Relaxed structures from a DFT study of interstitial H near the interface of amorphous HfO2 on amorphous SiO2

They can include metastable forms and reference structures, such as a clean host or a free molecule. Learned potentials proposed many of the starting structures, and made any amorphous part.

A periodic cell (HHf80O300Si70, charge -1), relaxed in HSE06:
451
Lattice="11 11 0 -11 11 0 0 0 24.3671" pbc="T T T"
O -3.97 14.687 0.073
O 7.011 14.692 0.057
Hf -2.986 7.369 0.153
Hf -7.734 10.77 0.229
Hf 3.354 10.791 0.227
Si -3.011 13.373 0.184
Si 7.978 13.389 0.183
Hf -2.96 18.351 0.153
O 0.738 19.716 0.437
O 1.174 3.295 0.555
O 1.216 14.271 0.568
O 0.852 8.78 0.65
Hf -6.695 7.615 0.884
Hf 4.345 7.622 0.906
O -3.989 12.257 0.903
O 7.034 12.273 0.938
O -1.708 2.83 1.068
Hf -0.426 4.651 1.149
O -1.7 13.801 1.07
O -4.788 8.022 1.205
O 6.263 8.03 1.218
Hf -0.411 15.617 1.152
O -9.436 11.279 1.256
O 1.7 11.287 1.3
Hf -0.217 21.324 1.262
O -2.007 8.714 1.413
O -1.961 19.732 1.386
O -2.303 5.846 1.504
Hf -3.74 10.092 1.486
Hf 7.271 10.111 1.478
Hf -0.148 10.485 1.456
O -2.273 16.82 1.469
O -7.602 9.288 1.863
O 3.529 9.33 1.866
O -7.051 11.887 1.86
O 4.021 11.94 1.871
O -2.013 11.15 2.006
O 9.055 11.163 1.957
Hf -8.796 13.121 2.068
Hf 2.258 13.135 2.077
O 0.629 5.91 2.277
O 0.65 16.867 2.284
O 3.425 6.74 2.459
O -6.829 14.384 2.472
O 3.454 17.712 2.469
Hf -5.358 12.962 2.647
O 4.155 14.417 2.554
Hf 5.655 12.992 2.737
O -5.17 10.806 2.903
O 5.867 10.84 2.941
O 0.138 12.362 2.85
O 0.227 20.11 2.922
O 0.198 1.548 2.971
O 0.169 9.16 3.025
O -3.627 14 2.957
O 7.387 14.037 2.99
Hf -1.745 1.907 3.094
Hf -1.773 12.885 3.128
O -1.176 4.149 3.22
Hf -3.1 4.993 3.242
Hf 1.612 7.661 3.21
O -1.189 15.116 3.212
Hf -3.108 15.969 3.208
Hf 1.661 18.633 3.23
O -3.486 9.142 3.315
O 7.57 9.178 3.291
O 1.603 3.549 3.392
Hf -1.686 8.294 3.422
O 1.475 14.446 3.409
Hf -1.645 19.307 3.41
Hf -7.281 10.47 3.495
Hf 3.745 10.499 3.497
Hf 3.985 5.087 3.639
O -5.032 16.493 3.589
O -5.009 5.535 3.662
Hf 4.024 16.125 3.721
O -8.456 12.026 3.913
O 2.544 12.044 3.92
Hf 0.392 5.021 4.316
Hf 0.379 16.002 4.31
O -2.638 17.682 4.271
O -2.655 6.684 4.353
O -0.085 7.126 4.406
O 2.734 8.818 4.442
O -2.806 11.6 4.41
O 8.207 11.618 4.353
O -0.054 18.128 4.399
O -8.234 8.77 4.459
O 2.186 6.02 4.575
O -5.649 12.685 4.576
O 5.313 12.733 4.649
O 2.2 16.99 4.585
Hf -4.321 10.127 4.857
Hf 6.704 10.113 4.857
Hf 1.118 2.015 4.976
Hf 1.12 13.004 5.002
O -1.014 2.368 5.197
O -6.307 10.175 5.195
O 4.714 10.184 5.193
O -1.011 13.318 5.165
O 3.883 3.899 5.287
O -1.731 9.082 5.315
O 3.845 14.913 5.346
O -1.681 20.106 5.3
O 6.162 8.184 5.413
O -3.351 15.441 5.399
O -3.352 4.453 5.451
O 4.479 6.309 5.506
O -4.826 8.205 5.515
O 0.272 11.178 5.581
O 4.501 17.305 5.609
Hf -4.434 6.262 5.74
O -10.715 11.21 5.66
Hf -4.46 17.233 5.682
O 1.267 3.901 5.801
O 1.248 14.909 5.814
O -0.807 5.326 6.02
O -0.847 16.302 5.968
Hf 4.148 8.38 6.104
Hf -1.794 11.333 6.144
Hf 9.202 11.418 6.093
Hf -1.141 7.33 6.247
Hf -6.87 8.388 6.163
Hf -1.134 18.31 6.192
Hf -6.528 13.196 6.289
Hf 4.404 13.236 6.374
Hf 2.767 5.172 6.546
Hf -1.917 3.673 6.584
O -8.555 12.666 6.596
O 2.379 12.666 6.638
Hf -1.924 14.611 6.564
Hf 2.709 16.159 6.626
O -3.685 10.676 6.705
O 7.335 10.69 6.692
Hf 0.942 10.073 7.042
O -2.936 17.903 6.992
O -2.906 6.778 7.102
O 0.555 8.027 7.101
O 0.456 19.077 7.146
O -8.205 9.728 7.238
O 8.355 12.896 7.164
Hf 0.849 21.105 7.18
O 2.872 9.72 7.265
O -2.506 12.804 7.342
O 3.195 7.018 7.425
O 3.105 18.041 7.446
O -6.098 11.582 7.497
O 4.911 11.594 7.519
O -5.056 13.912 7.486
O 5.878 13.947 7.581
O -1.036 10.158 7.671
O 9.876 10.435 7.773
O 3.453 3.706 7.894
O -5.942 8.799 7.949
O 5.118 8.759 7.86
O -5.132 16.823 7.915
O 1.284 5.482 7.998
O -0.033 14.056 7.994
O 3.373 14.7 7.969
O 1.188 16.531 8.043
O 0.065 3.008 8.053
O -5.147 5.825 8.141
Hf -4.236 11.964 8.291
Hf 6.767 12.045 8.252
O -2.194 15.438 8.329
Hf 1.89 2.256 8.49
O -2.156 4.267 8.513
O 0.991 11.339 8.582
Hf 1.741 13.214 8.59
O -9.905 11.398 8.701
Hf 1.713 7.37 8.782
Hf 1.644 18.413 8.824
Hf -7.085 10.386 8.912
Hf 4.037 10.364 8.912
Hf -3.174 17.155 8.865
Hf -3.175 6.076 9.024
Hf -5.807 15.053 9.078
Hf 5.119 15.047 9.242
Hf -0.27 15.636 9.237
Hf -0.124 4.611 9.255
O -1.139 6.477 9.255
Hf 4.939 7.403 9.301
O -1.219 17.573 9.293
Hf -6.105 7.43 9.412
O -2.786 11 9.518
O 3.335 12.28 9.493
O -7.536 12.382 9.526
O -7.856 8.544 9.649
O 3.227 8.497 9.617
O 6.087 10.493 9.577
O 0.409 19.953 9.607
O 6.96 7.721 9.732
O 0.503 8.812 9.666
Hf -0.777 10.534 9.67
O -5.213 10.7 9.729
O 8.474 12.135 9.662
O -4.006 7.724 9.751
Hf 10.16 10.812 9.752
O 3.828 5.797 9.856
O -4.792 13.383 9.95
O 6.027 13.255 10.006
O 3.769 16.837 9.97
O -4.236 15.922 10.138
O -4.101 4.66 10.214
O 1.496 3.528 10.298
O 1.185 14.533 10.307
O 1.152 6.167 10.457
O 1.041 17.288 10.53
Hf 8.019 13.933 10.585
O 9.076 9.33 10.686
Hf -3.745 9.572 10.711
O -0.21 12.037 10.794
O -1.07 3.65 10.902
O -1.718 9.126 10.863
O -6.839 14.633 10.934
O 3.923 14.618 10.932
O -1.501 14.886 10.855
Hf -0.594 18.716 10.94
Hf -0.507 7.514 10.984
Hf 7.056 9.409 10.982
O -0.035 0.931 11.099
O -5.835 8.467 11.226
O 3.893 10.577 11.233
O 5.145 8.344 11.283
Hf -6.591 12.651 11.311
Hf -3.464 14.404 11.271
Hf 2.728 5.034 11.372
O -7.202 10.675 11.417
Hf 4.119 12.662 11.412
Hf 2.489 15.992 11.436
O -2.019 6.45 11.83
Hf 0.409 2.624 11.914
Hf -0.258 13.59 11.921
O -1.979 17.717 12.037
Si 4.175 9.306 12.184
Si -6.764 9.355 12.22
O 7.308 10.936 12.164
O -3.485 10.667 12.301
O 2.357 12.854 12.325
O -8.375 12.982 12.392
O -2.346 13.058 12.431
O 7.849 13.468 12.445
O -4.863 12.892 12.472
O 0.504 7.507 12.645
O 0.409 19.052 12.573
H -3.969 15.376 12.701
O -3.72 8.084 12.876
O 5.413 12.614 12.89
O 0.865 15.277 12.892
O 3.526 5.892 12.966
O 7.273 8.296 13.014
O 2.907 8.699 12.974
Si -3.535 12.081 13.003
Si 6.972 12.236 13.044
O 3.387 16.804 13.021
O 0.952 4.32 13.092
O -7.951 8.628 13.063
Si -2.624 6.93 13.23
O -5.725 9.767 13.428
O 5.179 9.767 13.404
Si -2.556 18.212 13.434
O 0.493 1.805 13.745
O 0.183 12.825 13.711
Si -8.962 12.413 13.83
Si 1.723 12.399 13.751
O 1.805 10.815 13.901
Si -4.766 8.611 14.027
O -8.784 10.845 13.983
O -3.31 5.741 14.083
Si 0.116 18.724 14.11
Si 0.07 7.443 14.179
O -1.536 7.662 14.197
Si 6.141 8.721 14.156
O -1.431 15.25 14.214
O -5.645 7.28 14.286
Si 2.221 9.344 14.314
Si 0.177 15.625 14.348
Si 4.303 17.029 14.33
O -1.468 19.002 14.345
Si 4.321 6.073 14.352
O 5.336 7.356 14.409
Si -8.555 9.33 14.403
O -3.238 17.11 14.386
O -1.376 4.084 14.51
O 0.405 17.203 14.541
Si 0.223 4.493 14.562
O -3.486 11.897 14.597
O 7.414 11.947 14.578
O 5.028 15.596 14.602
O -5.934 15.654 14.619
O 0.39 6.057 14.912
O 0.924 8.598 14.905
O 2.633 13.093 14.88
O -8.083 13.122 14.966
O 1.083 19.679 14.964
Si -2.681 4.762 15.21
O -3.864 9.292 15.199
Si -2.592 15.862 15.184
O 7.017 9.434 15.317
O 3.304 9.376 15.507
O 3.433 6.32 15.707
O -7.527 9.284 15.65
Si -3.368 10.76 15.728
Si 7.696 10.886 15.737
O 0.634 14.927 15.73
O 3.535 17.346 15.744
O 7.146 14.786 15.796
O -3.773 14.917 15.776
O 0.751 3.756 15.9
Si 5.523 14.868 15.966
Si -5.384 14.984 15.986
O 9.267 10.926 16.181
O 4.821 13.422 16.227
O -5.957 13.508 16.316
O -1.877 10.843 16.371
Si -7.477 12.987 16.448
Si 3.261 12.997 16.355
O -2.139 5.654 16.45
O -1.768 16.389 16.466
O 0.172 12.503 16.799
O 0.423 1.319 16.925
O -4.371 11.143 16.926
Si 3.332 9.985 16.994
O -7.645 11.499 17.008
O 2.956 11.538 16.957
Si 0.783 14.008 17.044
Si -7.592 9.91 17.129
O 6.968 11.309 17.109
Si 0.988 2.839 17.193
Si 4.112 6.228 17.18
O 4.981 15.751 17.229
O -5.973 15.883 17.217
Si 4.308 17.233 17.171
O -5.394 7.192 17.344
O 2.38 13.963 17.318
O 2.589 2.859 17.44
Si 10.06 11.59 17.439
O 5.158 7.42 17.498
O 4.816 9.958 17.521
Si -1.059 11.695 17.482
O -6.257 9.595 17.937
Si -2.042 5.74 18.047
O 2.423 9.088 17.974
O -8.711 9.171 18.032
Si -2.154 16.73 17.985
O -3.524 17.523 18
Si -4.846 10.285 18.186
Si 6.185 10.391 18.154
O 9.239 12.748 18.247
O -1.95 12.841 18.239
O 2.985 6.457 18.318
O 3.267 17.66 18.329
O 0.04 14.54 18.394
O -0.703 6.517 18.505
O -3.888 9.023 18.512
O 6.963 9.019 18.533
O 0.277 3.35 18.561
Si -4.48 7.514 18.639
Si 6.376 7.515 18.553
O 10.341 10.461 18.568
O -0.988 17.639 18.577
O -2.165 4.27 18.673
O -3.25 6.53 18.698
O -0.587 10.691 18.663
O -2.394 15.378 18.828
Si 2.609 7.881 19.036
Si -1.398 14.14 19.05
Si -1.233 3.041 19.073
Si 2.572 18.939 19.06
O -4.97 11.266 19.438
O 5.95 11.239 19.489
O 1.186 18.454 19.643
O 1.239 7.675 19.801
Si -0.296 7.253 19.882
Si -0.356 18.216 19.924
O -5.247 7.263 20.033
O 5.949 7.078 20.06
O 3.709 8.344 20.146
Si -1.092 10.226 20.134
Si 9.896 10.198 20.104
O -1.122 8.617 20.176
O -7.528 8.445 20.325
O 8.407 10.737 20.403
O -1.056 19.61 20.357
O -2.57 10.775 20.462
O -1.336 2.859 20.69
Si -3.986 11.502 20.673
Si 7.009 11.49 20.663
O -1.362 13.873 20.661
O -3.825 13.088 20.821
O 7.203 13.074 20.781
O -0.503 6.217 21.115
Si 4.762 7.529 21.072
Si -6.383 7.61 21.112
O 10.907 10.979 21.104
O -0.544 17.13 21.114
O -0.1 10.866 21.243
Si -2.663 2.848 21.624
Si -2.664 13.854 21.633
O 3.955 6.27 21.684
O 3.898 17.28 21.681
O -3.222 4.315 21.982
O -4.713 10.93 21.982
O 6.336 10.95 22.012
O -3.209 15.322 22.006
O 5.427 8.479 22.225
O -5.652 8.483 22.285
O 1.029 18.509 22.545
O 0.994 1.9 22.574
Si -10.575 11.367 22.577
O 0.991 12.878 22.605
Si -0.359 6.63 22.677
O 1.001 7.564 22.688
Si 0.431 11.342 22.682
O -5.807 15.223 22.679
O 5.183 15.24 22.65
Si -0.331 17.567 22.662
O 2.59 4.133 22.784
O 2.583 15.12 22.768
Si 3.878 5.154 22.873
O -9.284 10.303 22.889
Si 3.858 16.154 22.855
Si -4.91 9.73 23.011
Si 6.154 9.713 22.995
O 1.739 10.309 23
O -2.462 13.053 23.042
O 8.519 13.059 23.043
Si -4.329 4.632 23.132
O -1.615 7.486 23.142
Si -4.32 15.628 23.154
O -1.573 18.426 23.159
Si 1.953 2.829 23.513
Si 1.975 13.812 23.512
Si 1.575 19.695 23.458
O -4.227 6.156 23.555
Si 1.594 8.717 23.612
O -4.229 17.158 23.567
O -0.257 5.379 23.706
O -0.19 16.337 23.706
O -7.851 8.636 23.835
O 7.52 9.333 23.773
O -3.54 9.351 23.786
O 10.426 11.042 23.769
O 3.197 8.638 23.864
O -0.53 11.064 23.916
O -7.938 12.815 24.121
O 3.117 12.816 24.088
O 3.933 5.948 24.267
O -5.787 10.29 24.264
O 5.294 10.266 24.269
O 3.912 16.94 24.256
